Relaxed point defects in KCuSe4 (P212121)

Each is one defect in a periodic cell, named by the atoms that it adds and removes. Nearby atoms may have rearranged, and its site needn't be the most stable one. Unless it was free, the lattice is the bulk crystal's, which may come from another functional.

One K vacancy (Cu8K7Se32, charge -1), loosely relaxed in r2SCAN+rVV10:
47
Lattice="5.489 -8.6113 0 -5.489 -8.6113 0 0 0 -12.7569" pbc="T T T"
Cu 0.13 -16.005 -11.849
Se -2.319 -9.383 -11.798
Se 3.193 -9.378 -11.805
Cu 0.091 -7.36 -11.801
Se -3.54 -5.914 -11.463
Se -4.646 -9.663 -11.385
Se 0.845 -9.649 -11.407
Se 1.96 -5.924 -11.443
K -1.021 -12.435 -10.72
K -1.012 -3.832 -10.701
Se 3.603 -7.388 -10.458
Se -1.95 -7.402 -10.448
Se 1.906 -11.719 -8.639
Se 1.897 -3.019 -8.65
K 1.016 -8.147 -8.407
Se -0.849 -14.002 -7.793
Se -1.946 -10.183 -7.688
Se 3.546 -10.228 -7.712
Se -0.852 -5.366 -7.731
Se -3.208 -5.138 -7.367
Se 2.311 -5.051 -7.372
Cu -0.159 -11.708 -7.3
Cu -0.127 -3.088 -7.274
Se -0.385 -16.488 -5.567
Cu 2.627 -9.866 -5.506
Cu -2.86 -9.817 -5.489
Se -0.432 -7.846 -5.422
Se 0.793 -11.32 -5.104
Se 0.811 -2.691 -5.078
Se -3.588 -7.552 -5.003
Se 1.92 -7.586 -5.041
K -1.71 -13.42 -4.394
K -1.728 -4.758 -4.383
Se -0.836 -9.845 -4.093
Se 4.655 -9.8 -4.131
Se 0.855 -14.151 -2.307
Se 0.85 -5.538 -2.29
K -3.761 -9.09 -2.035
K 1.742 -9.073 -2.042
Se -1.9 -11.891 -1.382
Se -1.895 -3.261 -1.372
Se -0.783 -15.614 -1.299
Se -0.784 -6.991 -1.275
Se 0.437 -12.156 -0.955
Cu 2.866 -5.556 -0.899
Cu -2.624 -5.535 -0.897
Se 0.438 -3.531 -0.938

One Cu vacancy (Cu7K8Se32, charge +1), loosely relaxed in r2SCAN+rVV10:
47
Lattice="5.489 -8.6113 0 -5.489 -8.6113 0 0 0 -12.7569" pbc="T T T"
Cu 0.09 -7.345 -12.045
Se -2.324 -9.407 -11.788
Se 3.208 -9.188 -11.779
Se 0.816 -9.634 -11.588
Se -4.638 -9.669 -11.489
Se 1.872 -5.821 -11.509
Se -3.372 -5.847 -11.371
K -1.002 -12.495 -10.696
K -0.997 -3.68 -10.643
Se -1.846 -7.357 -10.519
Se 3.351 -7.3 -10.361
Se 1.869 -3.096 -8.659
Se 1.837 -11.715 -8.641
K -4.576 -8.102 -8.58
K 0.849 -8.274 -8.426
Se -0.904 -13.982 -7.67
Se 3.5 -10.263 -7.695
Se -2.008 -10.229 -7.685
Se -0.884 -5.389 -7.743
Cu -0.181 -11.716 -7.268
Se -3.209 -5.105 -7.316
Se 2.235 -5.078 -7.305
Cu -0.167 -3.118 -7.26
Se -0.435 -16.515 -5.467
Cu -2.88 -9.871 -5.47
Cu 2.608 -9.854 -5.486
Se -0.45 -7.841 -5.43
Se 0.769 -11.318 -5.081
Se 1.886 -7.577 -5.059
Se 0.774 -2.727 -5.077
Se -3.612 -7.59 -5.016
K -1.638 -13.475 -4.325
K -1.776 -4.776 -4.308
Se 4.64 -9.863 -4.092
Se -0.842 -9.838 -4.093
Se 0.965 -5.48 -2.358
Se 1.012 -14.22 -2.098
K 1.801 -9.119 -2.093
K -3.787 -9.126 -2.008
Se -0.717 -6.993 -1.513
Se -0.787 -15.564 -1.438
Se -1.781 -11.858 -1.341
Se -1.785 -3.247 -1.268
Se 0.527 -12.113 -0.878
Cu 2.958 -5.524 -0.896
Se 0.558 -3.568 -0.904
Cu -2.414 -5.532 -0.764

One Cu vacancy (Cu7K8Se32, charge -1), loosely relaxed in r2SCAN+rVV10:
47
Lattice="5.489 -8.6113 0 -5.489 -8.6113 0 0 0 -12.7569" pbc="T T T"
Cu 0.134 -7.404 -11.883
Se -2.29 -9.423 -11.784
Se 3.293 -9.31 -11.746
Se 0.886 -9.677 -11.459
Se 1.929 -5.887 -11.495
Se -3.466 -5.885 -11.436
Se -4.588 -9.811 -11.348
K -0.973 -12.537 -10.771
K -0.995 -3.851 -10.733
Se -1.894 -7.366 -10.511
Se 3.481 -7.349 -10.409
Se 1.91 -11.677 -8.667
Se 1.907 -3.082 -8.685
K -4.528 -8.068 -8.567
K 0.95 -8.17 -8.447
Se -0.84 -13.937 -7.706
Se -1.971 -10.2 -7.687
Se 3.546 -10.218 -7.671
Se -0.837 -5.352 -7.728
Cu -0.124 -11.649 -7.289
Se -3.178 -5.066 -7.33
Se 2.306 -5.056 -7.297
Cu -0.115 -3.077 -7.277
Se -0.429 -16.487 -5.485
Cu -2.868 -9.861 -5.474
Cu 2.622 -9.865 -5.47
Se -0.445 -7.858 -5.434
Se 0.787 -11.318 -5.081
Se 0.797 -2.715 -5.076
Se -3.593 -7.585 -5.028
Se 1.893 -7.591 -5.028
K -1.703 -13.462 -4.303
K -1.756 -4.782 -4.324
Se -0.847 -9.847 -4.083
Se 4.654 -9.838 -4.095
Se 0.837 -14.163 -2.299
Se 0.845 -5.536 -2.317
K 1.772 -9.028 -1.99
K -3.822 -9.023 -1.919
Se -0.814 -15.605 -1.355
Se -1.878 -11.85 -1.373
Se -1.879 -3.226 -1.375
Se -0.806 -6.991 -1.316
Se 0.47 -12.142 -0.968
Se 0.456 -3.549 -0.956
Cu -2.615 -5.499 -0.877
Cu 2.886 -5.524 -0.948

One Se vacancy (Cu8K8Se31, charge +2), relaxed in r2SCAN+rVV10:
47
Lattice="5.489 -8.6113 0 -5.489 -8.6113 0 0 0 -12.7569" pbc="T T T"
Cu 0.227 -16.488 -12.156
Se 3.722 -9.176 -11.908
Cu -0.106 -6.867 -11.86
Se -1.987 -9.484 -11.812
Se -3.652 -6.211 -11.661
Se 1.965 -5.887 -11.477
Se -4.281 -9.878 -11.35
K -0.981 -12.579 -10.66
K -1.137 -3.768 -10.664
Se -1.901 -7.452 -10.493
Se 3.343 -7.473 -10.357
Se 1.832 -11.624 -8.625
Se 1.843 -3.076 -8.633
K -4.558 -8.132 -8.378
K 0.835 -8.222 -8.334
Se -0.877 -13.957 -7.66
Se -2.024 -10.212 -7.663
Se 3.493 -10.179 -7.667
Se -0.909 -5.332 -7.735
Se 2.254 -13.676 -7.334
Se 2.259 -5.094 -7.333
Cu -0.182 -3.042 -7.27
Cu -0.191 -11.667 -7.249
Cu -2.914 -9.752 -5.475
Cu 2.587 -9.798 -5.455
Se -0.498 -16.385 -5.384
Se -0.491 -7.78 -5.386
Se 0.758 -11.262 -5.063
Se 0.757 -2.625 -5.083
Se -3.648 -7.473 -5.006
Se 1.852 -7.514 -5.002
K -1.796 -13.279 -4.373
K -1.712 -4.7 -4.358
Se -0.865 -9.789 -4.086
Se 4.613 -9.794 -4.073
Se 0.891 -14.034 -2.303
Se 0.912 -5.563 -2.295
K -3.678 -9.189 -2.114
K 1.801 -9.139 -2.064
Se -0.733 -15.578 -1.391
Se -0.742 -7.037 -1.359
Se -1.91 -11.88 -1.283
Se -1.824 -3.278 -1.246
Cu -2.583 -5.566 -0.977
Se 0.427 -12.105 -0.901
Cu 2.946 -5.574 -0.889
Se 0.497 -3.618 -0.883

One Se vacancy (Cu8K8Se31, charge -2), loosely relaxed in r2SCAN+rVV10:
47
Lattice="5.489 -8.6113 0 -5.489 -8.6113 0 0 0 -12.7569" pbc="T T T"
Cu 0.021 -16.035 -11.993
Cu 0.028 -7.534 -11.966
Se -2.407 -9.677 -11.679
Se 0.57 -9.882 -11.619
Se -3.536 -6.066 -11.548
Se 1.878 -6.096 -11.515
Se 0.629 -1.076 -11.542
K -1.005 -3.914 -10.803
K -1.01 -12.833 -10.72
Se 3.568 -7.614 -10.673
Se -1.929 -7.536 -10.515
Se -3.462 -11.711 -8.657
Se 2.012 -11.658 -8.658
K 1.11 -8.159 -8.661
K -4.598 -8.135 -8.61
Se -0.713 -5.358 -7.758
Se -1.855 -10.218 -7.675
Se -0.696 -13.94 -7.602
Se 3.65 -10.22 -7.625
Cu -0.001 -11.647 -7.267
Se -3.05 -5.094 -7.348
Se 2.434 -5.091 -7.292
Cu -0.003 -3.083 -7.272
Cu -2.721 -9.861 -5.463
Se -0.26 -7.806 -5.459
Se -0.277 -16.444 -5.443
Cu 2.774 -9.818 -5.399
Se 0.927 -11.269 -5.065
Se -3.418 -7.572 -5.108
Se 0.923 -2.701 -5.072
Se 2.058 -7.544 -4.97
K -1.648 -13.329 -4.271
K -1.723 -4.746 -4.286
Se -0.687 -9.78 -4.082
Se -0.68 -1.199 -4.062
Se 0.887 -13.985 -2.353
Se 0.848 -5.438 -2.295
K -3.658 -8.847 -1.916
K 2.03 -8.814 -1.585
Se -0.773 -15.431 -1.408
Se -0.819 -6.918 -1.381
Se -1.904 -11.74 -1.306
Se -1.917 -3.149 -1.305
Cu -2.661 -5.46 -0.962
Cu 2.846 -5.409 -0.9
Se 0.447 -3.388 -0.943
Se 0.432 -11.744 -0.699

One Se vacancy (Cu8K8Se31, charge -4), loosely relaxed in r2SCAN+rVV10:
47
Lattice="5.489 -8.6113 0 -5.489 -8.6113 0 0 0 -12.7569" pbc="T T T"
Cu 0.227 -16.004 -11.976
Se -2.178 -9.724 -11.847
Cu -0.09 -6.92 -11.846
Se 1.892 -5.8 -11.46
Se 0.629 -1.03 -11.423
Se 1.659 -14.312 -11.26
Se 2.138 -9.968 -11.138
Se 3.405 -7.986 -11.141
K -1.089 -3.947 -10.869
K -1.016 -12.631 -10.722
Se -1.276 -8.135 -10.346
Se 2.035 -11.669 -8.797
K -4.173 -7.978 -8.738
Se 1.96 -3.215 -8.662
K 1.325 -8.148 -8.486
Se -0.715 -14.073 -7.719
Se -1.892 -10.39 -7.687
Se 3.699 -10.262 -7.678
Se -0.776 -5.46 -7.736
Cu 0.019 -11.763 -7.373
Se 2.417 -5.23 -7.315
Se -3.1 -5.113 -7.254
Cu -0.036 -3.197 -7.278
Se -0.25 -16.608 -5.511
Cu -2.747 -10.043 -5.481
Cu 2.762 -9.946 -5.487
Se -0.277 -7.933 -5.473
Se 0.921 -11.398 -5.17
Se -3.405 -7.764 -5.141
Se 0.875 -2.846 -5.069
Se 2.047 -7.681 -4.968
K -1.617 -13.506 -4.311
K -1.863 -4.914 -4.198
Se -0.732 -9.955 -4.127
Se -0.732 -1.337 -4.085
Se 0.842 -14.077 -2.382
Se 0.735 -5.344 -2.293
K -3.718 -8.709 -1.903
Se -2.064 -11.655 -1.624
K 1.841 -8.617 -1.611
Se -0.875 -15.387 -1.371
Se 3.374 -11.667 -1.43
Se -0.991 -6.662 -1.228
Se 0.231 -3.162 -1.051
Cu 2.77 -5.242 -0.887
Cu -2.997 -5.195 -0.684
Se -0.07 -10.973 -0.494

One Se vacancy (Cu8K8Se31, charge +1, atomic moments summing to 0.7 μB), loosely relaxed in r2SCAN+rVV10:
47
Lattice="5.489 -8.6113 0 -5.489 -8.6113 0 0 0 -12.7569" pbc="T T T"
Cu 0.179 -16.393 -12.115
Se 3.594 -9.197 -11.876
Cu -0.099 -6.858 -11.863
Se -2.017 -9.494 -11.817
Se -3.61 -6.172 -11.576
Se 1.961 -5.871 -11.492
Se -4.353 -9.846 -11.439
K -0.98 -12.606 -10.672
K -1.141 -3.753 -10.681
Se -1.873 -7.472 -10.483
Se 3.359 -7.431 -10.338
Se 1.884 -3.081 -8.652
Se 1.823 -11.641 -8.632
K 0.864 -8.202 -8.353
K -4.566 -8.141 -8.435
Se -0.874 -13.948 -7.651
Se -2.004 -10.193 -7.662
Se 3.494 -10.215 -7.656
Se -0.892 -5.329 -7.72
Se -3.224 -5.059 -7.316
Se 2.257 -5.074 -7.315
Cu -0.144 -3.048 -7.272
Cu -0.183 -11.652 -7.234
Cu -2.903 -9.753 -5.475
Cu 2.589 -9.803 -5.456
Se -0.483 -16.405 -5.413
Se -0.477 -7.787 -5.38
Se 0.78 -2.634 -5.076
Se 0.755 -11.252 -5.045
Se -3.64 -7.475 -4.995
Se 1.867 -7.523 -4.999
K -1.766 -13.31 -4.368
K -1.715 -4.697 -4.345
Se -0.879 -9.787 -4.065
Se 4.625 -9.797 -4.087
Se 0.895 -14.057 -2.314
Se 0.887 -5.581 -2.32
K -3.695 -9.175 -2.082
K 1.803 -9.121 -2.029
Se -0.739 -15.609 -1.409
Se -0.774 -7.048 -1.353
Se -1.893 -11.908 -1.314
Se -1.826 -3.275 -1.279
Se 0.448 -12.12 -0.905
Cu -2.588 -5.563 -0.935
Cu 2.926 -5.593 -0.922
Se 0.5 -3.63 -0.916

One Se vacancy (Cu8K8Se31, charge -1, atomic moments summing to 0.7 μB), loosely relaxed in r2SCAN+rVV10:
47
Lattice="5.489 -8.6113 0 -5.489 -8.6113 0 0 0 -12.7569" pbc="T T T"
Cu 0.046 -16.042 -12.007
Cu 0.019 -7.525 -11.977
Se -2.382 -9.674 -11.711
Se 0.513 -9.843 -11.623
Se 1.909 -6.189 -11.555
Se -3.516 -6.08 -11.564
Se 0.641 -1.065 -11.476
K -1.041 -3.881 -10.774
K -0.99 -12.799 -10.704
Se 3.624 -7.597 -10.695
Se -1.93 -7.549 -10.512
Se -3.468 -11.724 -8.655
Se 2.007 -11.669 -8.647
K 1.11 -8.189 -8.607
K -4.539 -8.173 -8.525
Se -0.715 -5.373 -7.762
Se -1.851 -10.229 -7.689
Se -0.698 -13.961 -7.619
Se 3.652 -10.233 -7.623
Cu -0.007 -11.656 -7.265
Se -3.05 -5.097 -7.347
Se 2.432 -5.106 -7.301
Cu -0.005 -3.102 -7.268
Cu -2.728 -9.832 -5.483
Se -0.271 -7.805 -5.452
Se -0.29 -16.431 -5.425
Cu 2.77 -9.818 -5.402
Se 0.921 -11.267 -5.065
Se -3.429 -7.551 -5.096
Se 0.931 -2.69 -5.076
Se 2.052 -7.54 -4.973
K -1.661 -13.31 -4.286
K -1.713 -4.724 -4.293
Se -0.696 -9.78 -4.09
Se -0.678 -1.2 -4.068
Se 0.871 -13.969 -2.314
Se 0.849 -5.398 -2.28
K -3.655 -8.865 -1.961
K 1.959 -8.853 -1.73
Se -0.776 -15.434 -1.396
Se -0.808 -6.894 -1.383
Se -1.909 -11.742 -1.276
Se -1.917 -3.132 -1.273
Cu -2.648 -5.447 -0.968
Cu 2.851 -5.403 -0.893
Se 0.438 -3.372 -0.906
Se 0.434 -11.756 -0.738

One Se vacancy (Cu8K8Se31, charge -3, atomic moments summing to 0.7 μB), loosely relaxed in r2SCAN+rVV10:
47
Lattice="5.489 -8.6113 0 -5.489 -8.6113 0 0 0 -12.7569" pbc="T T T"
Cu 0.022 -16.016 -11.87
Cu -0.044 -7.025 -11.87
Se -2.356 -9.661 -11.806
Se 1.944 -5.836 -11.537
Se 1.691 -14.447 -11.382
Se -4.799 -9.66 -11.39
Se 2.334 -9.576 -11.229
K -1.156 -3.897 -10.921
K -0.971 -12.573 -10.754
Se 3.448 -7.599 -10.622
Se -1.555 -7.897 -10.395
Se 2.045 -11.658 -8.732
Se 1.962 -3.187 -8.673
K -4.308 -8.054 -8.627
K 1.062 -8.258 -8.445
Se -0.722 -14.033 -7.755
Se -0.757 -5.406 -7.805
Se -1.888 -10.368 -7.685
Se 3.664 -10.229 -7.626
Cu 0.019 -11.741 -7.363
Se 2.42 -5.207 -7.343
Se -3.083 -5.09 -7.338
Cu -0.04 -3.135 -7.287
Se -0.289 -16.564 -5.52
Cu -2.757 -10.021 -5.475
Se -0.303 -7.9 -5.451
Cu 2.742 -9.9 -5.415
Se -3.43 -7.713 -5.224
Se 0.888 -11.346 -5.13
Se 0.864 -2.822 -5.073
Se 2.023 -7.625 -4.993
K -1.574 -13.49 -4.296
K -1.871 -4.868 -4.221
Se -0.767 -9.914 -4.097
Se -0.708 -1.279 -4.07
Se 0.872 -14.278 -2.395
Se 0.797 -5.396 -2.319
K -3.693 -8.828 -1.96
K 1.905 -8.777 -1.805
Se -1.963 -11.73 -1.523
Se -0.868 -15.564 -1.37
Se 3.394 -11.781 -1.359
Se -0.888 -6.787 -1.278
Se 0.285 -3.294 -1.065
Cu 2.876 -5.37 -0.955
Cu -2.905 -5.374 -0.782
Se 0.075 -11.015 -0.501

One interstitial K atom (Cu8K9Se32, charge +1), relaxed in r2SCAN+rVV10:
49
Lattice="5.489 -8.6113 0 -5.489 -8.6113 0 0 0 -12.7569" pbc="T T T"
Cu 0.111 -15.998 -12.069
Cu 0.065 -7.425 -12.054
Se 3.145 -9.453 -11.971
Se -2.356 -9.394 -11.892
Se -3.618 -5.866 -11.653
Se 0.808 -9.7 -11.562
Se 1.883 -5.952 -11.625
Se -4.699 -9.648 -11.47
K -1.055 -12.506 -10.791
Se 3.59 -7.387 -10.759
K -1.065 -3.841 -10.763
Se -1.996 -7.317 -10.686
K 0.17 -8.396 -8.733
Se 1.848 -2.967 -8.715
Se 1.867 -11.731 -8.614
K -4.452 -8.097 -8.495
K 2.908 -7.679 -7.826
Se -0.941 -5.475 -7.774
Se -0.88 -13.823 -7.691
Se -2.062 -10.176 -7.603
Se 3.577 -10.51 -7.5
Cu -0.161 -11.575 -7.274
Se -3.266 -5.193 -7.344
Se 2.163 -4.817 -7.256
Cu -0.093 -3.341 -7.134
Se -0.446 -16.45 -5.384
Cu -2.942 -9.879 -5.4
Se -0.465 -7.861 -5.449
Cu 2.595 -9.902 -5.341
Se -3.598 -7.576 -5.051
Se 0.722 -11.305 -5.047
Se 0.759 -2.732 -4.976
Se 1.842 -7.583 -4.917
K -1.812 -4.781 -4.384
K -1.774 -13.377 -4.347
Se -0.907 -9.833 -4.081
Se 4.617 -9.836 -4.036
Se 0.801 -14.114 -2.432
Se 0.793 -5.494 -2.398
K -3.779 -9.07 -2.065
K 1.638 -9.1 -2.061
Se -0.839 -15.605 -1.492
Se -0.856 -6.985 -1.474
Se -1.928 -11.851 -1.396
Se -1.918 -3.227 -1.434
Cu -2.659 -5.501 -1.079
Cu 2.83 -5.529 -1.058
Se 0.413 -12.17 -1.032
Se 0.409 -3.549 -1.002

One interstitial Cu atom (Cu9K8Se32, charge +1), loosely relaxed in r2SCAN+rVV10:
49
Lattice="5.489 -8.6113 0 -5.489 -8.6113 0 0 0 -12.7569" pbc="T T T"
Se 3.569 -9.297 -12.05
Cu 0.158 -16.187 -11.974
Cu 0.225 -7.436 -11.854
Se -2.173 -9.401 -11.835
Se -3.552 -6.003 -11.479
Se -4.5 -9.765 -11.377
Se 1.049 -9.662 -11.364
Se 1.992 -5.903 -11.45
K -1.029 -3.947 -10.759
K -1.015 -12.378 -10.697
Se -1.868 -7.399 -10.493
Se 3.73 -7.141 -10.389
Cu 3.02 -9.428 -9.819
Se 1.782 -11.78 -8.658
Se 1.832 -3.069 -8.665
K -4.46 -8.086 -8.413
K 0.725 -8.026 -8.333
Se -0.955 -13.95 -7.705
Se -2.041 -10.202 -7.675
Se 3.418 -10.246 -7.669
Se -0.958 -5.319 -7.68
Cu -0.228 -11.674 -7.266
Se 2.201 -5.039 -7.291
Cu -0.186 -3.058 -7.29
Se 2.195 -13.693 -7.233
Cu -2.951 -9.811 -5.478
Cu 2.484 -9.772 -5.457
Se 4.956 -7.826 -5.464
Se -0.562 -7.822 -5.365
Se 0.703 -11.287 -5.085
Se 0.704 -2.659 -5.091
Se -3.701 -7.547 -4.995
Se 1.784 -7.52 -5.002
K -1.763 -13.395 -4.315
K -1.75 -4.774 -4.294
Se -0.936 -9.832 -4.07
Se 4.533 -9.814 -4.131
Se 0.903 -14.123 -2.298
Se 0.884 -5.562 -2.277
K -3.772 -9.163 -2.07
K 1.692 -9.16 -2.051
Se -0.749 -15.612 -1.381
Se -1.841 -11.88 -1.328
Se -0.74 -7.035 -1.271
Se -1.842 -3.287 -1.304
Se 0.489 -12.179 -0.907
Cu -2.576 -5.576 -0.892
Cu 2.923 -5.545 -0.894
Se 0.51 -3.59 -0.929

One interstitial Cu atom (Cu9K8Se32, charge -1), loosely relaxed in r2SCAN+rVV10:
49
Lattice="5.489 -8.6113 0 -5.489 -8.6113 0 0 0 -12.7569" pbc="T T T"
Se 3.105 -9.813 -11.917
Cu 0.109 -7.556 -11.884
Se -2.402 -9.444 -11.727
Cu -0.042 -15.955 -11.583
Se -3.543 -5.958 -11.472
Se 1.779 -5.947 -11.509
Se 0.765 -9.791 -11.327
Se -4.796 -9.664 -11.208
K -1.012 -12.388 -10.755
K -0.94 -3.987 -10.849
Se -1.91 -7.415 -10.503
Se 3.659 -6.623 -10.106
Cu 3.888 -8.957 -9.888
Se 1.906 -11.714 -8.757
Se -3.459 -11.669 -8.666
K 1.033 -8.005 -8.519
K -4.284 -8.004 -8.298
Se 3.668 -10.098 -7.845
Se -0.742 -5.278 -7.772
Se -1.847 -10.161 -7.688
Se -0.718 -13.885 -7.408
Cu -0.03 -2.978 -7.377
Cu 0.002 -11.584 -7.275
Se -3.076 -4.97 -7.338
Se 2.414 -4.963 -7.188
Cu 2.713 -9.755 -5.573
Cu -2.777 -9.82 -5.478
Se -0.338 -7.851 -5.456
Se -0.351 -16.428 -5.388
Se 0.877 -2.684 -5.151
Se 0.933 -11.259 -5.09
Se 1.988 -7.527 -5.026
Se -3.508 -7.571 -4.935
K -1.569 -4.86 -4.48
K -1.663 -13.328 -4.26
Se -0.747 -9.828 -4.096
Se -0.797 -1.267 -4.15
Se 0.823 -5.651 -2.309
Se 0.729 -14.306 -2.22
K -3.822 -9.145 -1.953
K 1.835 -9.128 -1.999
Se -2.027 -3.469 -1.674
Se -1.962 -11.944 -1.351
Se -0.826 -7.139 -1.318
Se -0.882 -15.72 -1.098
Se 0.266 -3.592 -1.111
Se 0.378 -12.219 -0.964
Cu -2.683 -5.697 -0.971
Cu 2.779 -5.609 -0.895

One interstitial Cu atom (Cu9K8Se32, charge -3), relaxed in r2SCAN+rVV10:
49
Lattice="5.489 -8.6113 0 -5.489 -8.6113 0 0 0 -12.7569" pbc="T T T"
Cu 0.183 -7.659 -11.757
Cu 0.092 -15.875 -11.75
Se 3.589 -9.336 -11.71
Se -2.146 -9.208 -11.552
Se 1.521 -13.992 -11.448
Se 1.219 -9.895 -11.419
Se 1.893 -6.062 -11.388
Se -4.52 -9.516 -11.179
K -1.274 -12.44 -10.958
K -0.995 -4.29 -10.869
Se 3.608 -7.254 -10.248
Se -1.485 -7.518 -10.014
Se 2.115 -11.707 -8.75
Se -3.446 -11.756 -8.611
K 1.171 -8.338 -8.416
K -4.199 -8.036 -8.402
Se -0.657 -13.988 -7.709
Se 3.748 -10.24 -7.716
Se -0.657 -5.37 -7.712
Se -1.798 -10.332 -7.622
Cu 0.086 -11.732 -7.339
Se 2.5 -5.165 -7.26
Se -3 -5.047 -7.325
Cu 0.048 -3.101 -7.265
Se -0.206 -16.499 -5.476
Cu 2.84 -9.896 -5.5
Se -0.232 -7.899 -5.542
Cu -2.631 -9.955 -5.387
Se 1.023 -11.38 -5.147
Se -3.332 -7.66 -5.086
Se 2.12 -7.619 -5.117
Se 0.954 -2.747 -5.055
K -1.545 -4.916 -4.377
K -1.752 -13.324 -4.155
Se -0.539 -9.877 -4.054
Se -0.668 -1.232 -4.098
Se 0.706 -14.438 -2.453
Se 0.645 -5.691 -2.182
K -3.741 -8.919 -1.86
K 1.792 -8.847 -1.901
Se 2.958 -11.939 -1.813
Se -0.49 -11.45 -1.514
Se -0.946 -15.577 -1.216
Se -2.794 -11.95 -1.249
Se -1.008 -6.976 -1.017
Cu 2.579 -5.692 -0.88
Cu -2.96 -5.583 -0.896
Se -0.539 -2.585 -0.766
Cu 1.306 -11.97 -0.003

One interstitial Cu atom (Cu9K8Se32, charge -2, atomic moments summing to 0.7 μB), loosely relaxed in r2SCAN+rVV10:
49
Lattice="5.489 -8.6113 0 -5.489 -8.6113 0 0 0 -12.7569" pbc="T T T"
Se 3.116 -9.75 -11.947
Cu 0.125 -7.498 -11.867
Se -2.39 -9.485 -11.733
Cu -0.065 -15.943 -11.566
Se -3.54 -5.999 -11.484
Se 1.776 -5.88 -11.49
Se 0.781 -9.752 -11.388
Se -4.809 -9.666 -11.219
K -1.027 -12.358 -10.777
K -1.027 -3.908 -10.735
Se -1.904 -7.445 -10.519
Se 3.636 -6.588 -10.08
Cu 3.98 -8.915 -9.923
Se 1.665 -11.786 -8.996
Se -3.448 -11.732 -8.638
K 1.121 -8.153 -8.465
K -4.281 -7.988 -8.242
Se 3.918 -9.96 -7.825
Se -0.794 -5.309 -7.753
Se -1.88 -10.183 -7.667
Se 2.334 -13.489 -7.445
Cu -0.04 -11.632 -7.35
Cu -0.007 -3.027 -7.357
Se -0.772 -13.97 -7.311
Se 2.357 -5.024 -7.147
Cu 2.806 -9.716 -5.677
Cu -2.749 -9.83 -5.439
Se -0.307 -7.813 -5.433
Se -0.296 -16.388 -5.274
Se 1.003 -11.234 -5.209
Se 0.925 -2.734 -5.097
Se 2.024 -7.53 -4.991
Se -3.445 -7.578 -4.838
K -1.622 -4.789 -4.562
K -1.65 -13.271 -4.249
Se -0.669 -9.85 -4.127
Se -0.742 -1.283 -4.125
Se 0.79 -5.648 -2.319
Se 0.709 -14.316 -2.223
K 1.839 -9.144 -2.033
K -3.844 -9.151 -1.904
Se -2.074 -3.505 -1.691
Se -1.997 -11.94 -1.344
Se -0.822 -7.153 -1.32
Se -0.917 -15.718 -1.083
Se 0.206 -3.617 -1.078
Se 0.353 -12.218 -0.98
Cu -2.703 -5.737 -0.983
Cu 2.74 -5.609 -0.901

One interstitial Cu atom (Cu9K8Se32, charge -4, atomic moments summing to 0.7 μB), relaxed in r2SCAN+rVV10:
49
Lattice="5.489 -8.6113 0 -5.489 -8.6113 0 0 0 -12.7569" pbc="T T T"
Cu 0.043 -15.883 -11.754
Cu 0.157 -7.73 -11.772
Se 3.617 -9.335 -11.733
Se -2.15 -9.221 -11.532
Se 1.467 -13.986 -11.424
Se 1.248 -9.933 -11.426
Se 1.836 -6.078 -11.418
Se -4.541 -9.509 -11.148
K -1.329 -12.46 -10.991
K -1.033 -4.354 -10.93
Se 3.588 -7.17 -10.231
Se -1.476 -7.536 -9.985
Se 2.125 -11.7 -8.771
Se -3.412 -11.751 -8.6
K 1.198 -8.317 -8.436
K -4.191 -8.01 -8.419
Se -0.627 -13.988 -7.654
Se 3.761 -10.219 -7.731
Se -0.615 -5.334 -7.741
Se -1.759 -10.333 -7.606
Cu 0.127 -11.733 -7.33
Se -2.958 -5.04 -7.335
Cu 0.07 -3.058 -7.278
Se 2.529 -5.159 -7.219
Se -0.207 -7.909 -5.567
Se -0.176 -16.514 -5.487
Cu 2.863 -9.912 -5.506
Cu -2.596 -9.969 -5.375
Se 1.057 -11.399 -5.135
Se -3.293 -7.672 -5.126
Se 2.145 -7.634 -5.133
Se 0.981 -2.761 -5.062
K -1.545 -4.932 -4.371
K -1.735 -13.326 -4.076
Se -0.64 -1.245 -4.097
Se -0.507 -9.919 -3.998
Se 0.731 -14.519 -2.486
Se 0.622 -5.713 -2.206
K 1.797 -8.815 -1.892
Se 2.91 -11.917 -1.836
K -3.747 -8.903 -1.827
Se -0.548 -11.323 -1.491
Se -0.98 -15.586 -1.226
Se -2.85 -11.907 -1.239
Se -1.045 -6.98 -1.015
Cu 2.576 -5.65 -0.888
Cu -3.004 -5.565 -0.888
Se -0.613 -2.548 -0.75
Cu 1.263 -12.018 -0.028

One interstitial Se atom (Cu8K8Se33, charge +2), loosely relaxed in r2SCAN+rVV10:
49
Lattice="5.489 -8.6113 0 -5.489 -8.6113 0 0 0 -12.7569" pbc="T T T"
Cu 0.143 -16.116 -11.959
Se -2.215 -9.349 -11.886
Se 3.431 -9.221 -11.906
Cu 0.092 -7.232 -11.881
Se -4.538 -9.716 -11.453
Se 1.064 -9.608 -11.479
Se -3.51 -6.071 -11.5
Se 1.988 -5.935 -11.542
Se 1.648 -12.045 -10.85
K -1.485 -12.319 -10.769
K -0.689 -3.894 -10.691
Se 3.639 -7.306 -10.466
Se -1.795 -7.471 -10.43
Se 1.785 -3.084 -8.571
K -4.545 -8.182 -8.466
Se 1.673 -11.66 -8.387
K 1.041 -8.131 -8.415
Se -0.929 -13.962 -7.773
Se 3.546 -10.301 -7.737
Se -0.946 -5.413 -7.696
Se -2.059 -10.213 -7.646
Se 2.231 -5.086 -7.28
Se -3.246 -5.278 -7.219
Cu -0.2 -3.184 -7.172
Cu -0.361 -11.738 -7.06
Cu 2.565 -9.84 -5.58
Se 5.003 -7.849 -5.499
Cu -2.907 -9.814 -5.431
Se -0.488 -7.841 -5.44
Se 1.862 -7.569 -5.105
Se -3.629 -7.525 -5.077
Se 0.748 -11.301 -5.016
Se 0.757 -2.67 -5.013
K -1.738 -13.446 -4.315
K -1.735 -4.764 -4.303
Se -0.87 -9.787 -4.054
Se 4.59 -9.801 -4.12
Se 0.924 -14.087 -2.298
Se 0.883 -5.543 -2.321
K -3.758 -9.12 -2.106
K 1.814 -9.054 -2.109
Se -0.71 -15.58 -1.37
Se -1.876 -11.87 -1.37
Se -0.765 -7 -1.326
Se -1.822 -3.22 -1.34
Se 0.468 -12.083 -1.011
Cu 2.924 -5.561 -0.974
Se 0.509 -3.556 -0.982
Cu -2.559 -5.501 -0.903
